Relaxed structures: C2/m In2Ge2O7(010) on C2/m Y2Si2O7(010)

1 cell of In2Ge2O7(010) on 1 of Y2Si2O7(010), with [001] along [001]; the film is strained by +3.0% and −4.5% in the plane and +1.0% along its normal. The learned potential PET-MAD placed the film on the substrate, for up to three pairs of terminations. DFT then relaxed up to 6 Å on each side of the interface, with the rest of the substrate held and the rest of the film rigid, and the same atoms of each slab alone.

The interface (10 Ge, 10 In, 70 O, 10 Si and 10 Y atoms), relaxed in r2SCAN+rVV10:
110
Lattice="4.7177 0 0 -1.3984 6.7325 0 0 0 57.6" pbc="T T F"
O 0.862 1.823 7.214
Y 4.017 3.368 7.162
O 2.453 4.914 7.211
O 2.356 0 8.586
Si 1.636 1.46 8.582
Si 1.68 5.273 8.582
O 2.899 2.505 8.738
O 0.418 4.228 8.739
O 0.706 1.572 9.935
O 2.613 5.163 9.934
Y 4.017 3.368 10.463
Y 0 0.002 11.373
O 3.301 1.765 11.819
O 0.017 4.969 11.82
O 1.175 0.807 13.149
Si 2.374 1.897 13.149
O 1.66 3.366 13.149
Si 0.945 4.835 13.149
O 2.145 5.925 13.149
O 3.298 1.777 14.489
O 0.021 4.956 14.489
Y 0 0 14.888
Y -0.699 3.366 15.893
O 0.72 1.589 16.292
O 2.599 5.143 16.292
O 2.359 0 17.631
Si 1.644 1.469 17.631
O 2.844 2.559 17.631
O 0.475 4.174 17.631
Si 1.675 5.263 17.631
O 0.72 1.589 18.971
O 2.599 5.143 18.971
Y -0.699 3.366 19.37
Y 0 0 20.375
O 3.298 1.777 20.774
O 0.021 4.956 20.774
O 1.175 0.807 22.114
Si 2.374 1.897 22.114
O 1.66 3.366 22.114
Si 0.945 4.835 22.114
O 2.145 5.925 22.114
O 3.293 1.772 23.453
O 0.024 4.96 23.453
Y 0 0.002 23.858
Y 4.013 3.368 24.84
O 0.698 1.62 25.253
O 2.614 5.12 25.253
O 2.353 0.004 26.436
Si 1.641 1.458 26.574
O 2.823 2.571 26.601
O 0.486 4.169 26.597
Si 1.668 5.282 26.572
O 0.74 1.519 27.935
O 2.565 5.221 27.935
Y 4.016 3.372 28.299
In 4.705 0.006 29.257
O 3.38 1.651 29.57
O -0.082 5.099 29.567
O 1.635 3.369 30.586
Ge 2.383 1.83 30.984
Ge 0.908 4.919 30.986
O 1.094 0.678 31.059
O 2.205 6.062 31.059
O 3.292 1.831 32.475
O 0.001 4.919 32.477
In 4.705 0.009 32.745
In 4.004 3.375 33.729
O 0.628 1.613 33.994
O 2.662 5.137 33.995
O 2.342 0.007 35.453
Ge 1.59 1.563 35.454
O 2.871 2.744 35.455
O 0.421 4.003 35.454
Ge 1.7 5.187 35.454
O 0.65 1.617 36.928
O 2.64 5.13 36.928
In 4.005 3.374 37.193
In 4.703 0.007 38.162
O 3.34 1.763 38.427
O -0.048 4.985 38.426
O 1.12 0.637 39.901
Ge 2.399 1.821 39.901
O 1.643 3.374 39.899
Ge 0.891 4.929 39.901
O 2.171 6.11 39.901
O 3.34 1.763 41.374
O -0.049 4.984 41.375
In 4.704 0.007 41.639
In 4.004 3.374 42.609
O 0.651 1.618 42.873
O 2.64 5.129 42.874
O 2.342 0.007 44.346
Ge 1.59 1.563 44.347
O 2.871 2.744 44.348
O 0.421 4.003 44.347
Ge 1.7 5.187 44.347
O 0.613 1.614 45.791
O 2.676 5.136 45.792
In 4.004 3.375 46.099
In 4.703 0.009 47.017
O 3.383 1.875 47.453
O -0.092 4.874 47.454
O 1.135 0.77 48.643
O 2.155 5.983 48.643
Ge 2.461 1.88 48.948
Ge 0.831 4.871 48.948
O 1.646 3.375 49.312
In 4.703 0.011 50.224
O 3.311 1.458 50.434
O -0.026 5.291 50.43

The strained slab of C2/m In2Ge2O7(010) alone (10 Ge, 10 In and 35 O atoms), relaxed in r2SCAN+rVV10:
55
Lattice="4.7177 0 0 -1.3984 6.7325 0 0 0 34.56" pbc="T T F"
O 3.302 1.462 6.752
O -0.028 5.295 6.753
In 4.696 0.013 6.956
O 1.637 3.379 7.849
Ge 2.447 1.886 8.233
Ge 0.827 4.872 8.234
O 1.116 0.778 8.538
O 2.158 5.98 8.538
O 3.36 1.883 9.732
O -0.086 4.875 9.732
In 4.696 0.012 10.166
In 3.996 3.378 11.082
O 0.606 1.617 11.389
O 2.668 5.139 11.389
O 2.334 0.01 12.832
Ge 1.582 1.566 12.834
O 2.863 2.747 12.834
O 0.413 4.006 12.834
Ge 1.692 5.19 12.834
O 0.642 1.62 14.307
O 2.633 5.133 14.307
In 3.997 3.377 14.572
In 4.696 0.01 15.541
O 3.332 1.766 15.806
O -0.056 4.987 15.806
O 1.113 0.64 17.28
Ge 2.391 1.823 17.28
O 1.635 3.377 17.279
Ge 0.883 4.932 17.28
O 2.164 6.113 17.28
O 3.332 1.766 18.753
O -0.057 4.987 18.754
In 4.696 0.01 19.019
In 3.997 3.377 19.988
O 0.643 1.621 20.252
O 2.633 5.132 20.253
O 2.334 0.01 21.725
Ge 1.582 1.566 21.726
O 2.863 2.747 21.727
O 0.413 4.006 21.726
Ge 1.692 5.19 21.726
O 0.605 1.617 23.17
O 2.668 5.139 23.172
In 3.996 3.378 23.479
In 4.695 0.012 24.396
O 3.376 1.878 24.833
O -0.099 4.877 24.833
O 1.127 0.773 26.022
O 2.147 5.986 26.022
Ge 2.453 1.883 26.327
Ge 0.823 4.874 26.327
O 1.638 3.378 26.691
In 4.695 0.014 27.603
O 3.304 1.461 27.813
O -0.034 5.293 27.809
